Relaxed crystal structures

TaS2 (P63/mmc), relaxed in rev-vdW-DF2:
{"group": "P6_3/mmc", "cell": {"a": 3.335, "c": 23.636}, "sites": [["Ta", "2a", 0, 0, 0], ["Ta", "2b", 0, 0, 0.25], ["S", "4f", "1/3", "2/3", 0.0655], ["S", "4f", "1/3", "2/3", 0.6841]]}

Ta3AlC2 (P63/mmc), relaxed in rev-vdW-DF2:
{"group": "P6_3/mmc", "cell": {"a": 3.091, "c": 19.173}, "sites": [["Ta", "2a", 0, 0, 0], ["Ta", "4f", "1/3", "2/3", 0.1344], ["Al", "2b", 0, 0, 0.25], ["C", "4f", "1/3", "2/3", 0.5684]]}

YPtAs (P63/mmc), relaxed in rev-vdW-DF2:
{"group": "P6_3/mmc", "cell": {"a": 4.286, "c": 15.133}, "sites": [["Y", "2a", 0, 0, 0], ["Y", "2b", 0, 0, 0.25], ["Pt", "4f", "1/3", "2/3", 0.1362], ["As", "4f", "1/3", "2/3", 0.6158]]}

YZnSn (P63/mmc), relaxed in rev-vdW-DF2:
{"group": "P6_3/mmc", "cell": {"a": 4.47, "c": 15.866}, "sites": [["Y", "2a", 0, 0, 0], ["Y", "2b", 0, 0, 0.25], ["Zn", "4f", "1/3", "2/3", 0.1613], ["Sn", "4f", "1/3", "2/3", 0.6131]]}

CaGaSn (P63/mmc), relaxed in rev-vdW-DF2:
{"group": "P6_3/mmc", "cell": {"a": 4.493, "c": 17.451}, "sites": [["Ca", "2a", 0, 0, 0], ["Ca", "2b", 0, 0, 0.25], ["Ga", "4f", "1/3", "2/3", 0.1667], ["Sn", "4f", "1/3", "2/3", 0.6122]]}

Nb3AlC2 (P63/mmc), relaxed in rev-vdW-DF2:
{"group": "P6_3/mmc", "cell": {"a": 3.113, "c": 19.162}, "sites": [["Nb", "2a", 0, 0, 0], ["Nb", "4f", "1/3", "2/3", 0.1334], ["Al", "2b", 0, 0, 0.25], ["C", "4f", "1/3", "2/3", 0.5689]]}

LaZnSn (P63/mmc), relaxed in rev-vdW-DF2:
{"group": "P6_3/mmc", "cell": {"a": 4.601, "c": 16.951}, "sites": [["La", "2a", 0, 0, 0], ["La", "2b", 0, 0, 0.25], ["Zn", "4f", "1/3", "2/3", 0.1568], ["Sn", "4f", "1/3", "2/3", 0.616]]}

YZnGe (P63/mmc), relaxed in rev-vdW-DF2:
{"group": "P6_3/mmc", "cell": {"a": 4.209, "c": 15.622}, "sites": [["Y", "2a", 0, 0, 0], ["Y", "2b", 0, 0, 0.25], ["Zn", "4f", "1/3", "2/3", 0.1479], ["Ge", "4f", "1/3", "2/3", 0.6135]]}

Ti3SiC2 (P63/mmc), relaxed in rev-vdW-DF2:
{"group": "P6_3/mmc", "cell": {"a": 3.062, "c": 17.65}, "sites": [["Ti", "2a", 0, 0, 0], ["Ti", "4f", "1/3", "2/3", 0.135], ["Si", "2b", 0, 0, 0.25], ["C", "4f", "1/3", "2/3", 0.5723]]}

Hf3SiC2 (P63/mmc), relaxed in rev-vdW-DF2:
{"group": "P6_3/mmc", "cell": {"a": 3.288, "c": 18.57}, "sites": [["Hf", "2a", 0, 0, 0], ["Hf", "4f", "1/3", "2/3", 0.1384], ["Si", "2b", 0, 0, 0.25], ["C", "4f", "1/3", "2/3", 0.5738]]}

BaGaGe (P63/mmc), relaxed in rev-vdW-DF2:
{"group": "P6_3/mmc", "cell": {"a": 4.363, "c": 20.254}, "sites": [["Ba", "2a", 0, 0, 0], ["Ba", "2b", 0, 0, 0.25], ["Ga", "4f", "1/3", "2/3", 0.1399], ["Ge", "4f", "1/3", "2/3", 0.6135]]}

Ti3AlC2 (P63/mmc), relaxed in rev-vdW-DF2:
{"group": "P6_3/mmc", "cell": {"a": 3.068, "c": 18.561}, "sites": [["Ti", "2a", 0, 0, 0], ["Ti", "4f", "1/3", "2/3", 0.1271], ["Al", "2b", 0, 0, 0.25], ["C", "4f", "1/3", "2/3", 0.5694]]}

SrGaGe (P63/mmc), relaxed in rev-vdW-DF2:
{"group": "P6_3/mmc", "cell": {"a": 4.291, "c": 18.756}, "sites": [["Sr", "2a", 0, 0, 0], ["Sr", "2b", 0, 0, 0.25], ["Ga", "4f", "1/3", "2/3", 0.1461], ["Ge", "4f", "1/3", "2/3", 0.6113]]}

SrGaSn (P63/mmc), relaxed in rev-vdW-DF2:
{"group": "P6_3/mmc", "cell": {"a": 4.598, "c": 18.509}, "sites": [["Sr", "2a", 0, 0, 0], ["Sr", "2b", 0, 0, 0.25], ["Ga", "4f", "1/3", "2/3", 0.1624], ["Sn", "4f", "1/3", "2/3", 0.6154]]}
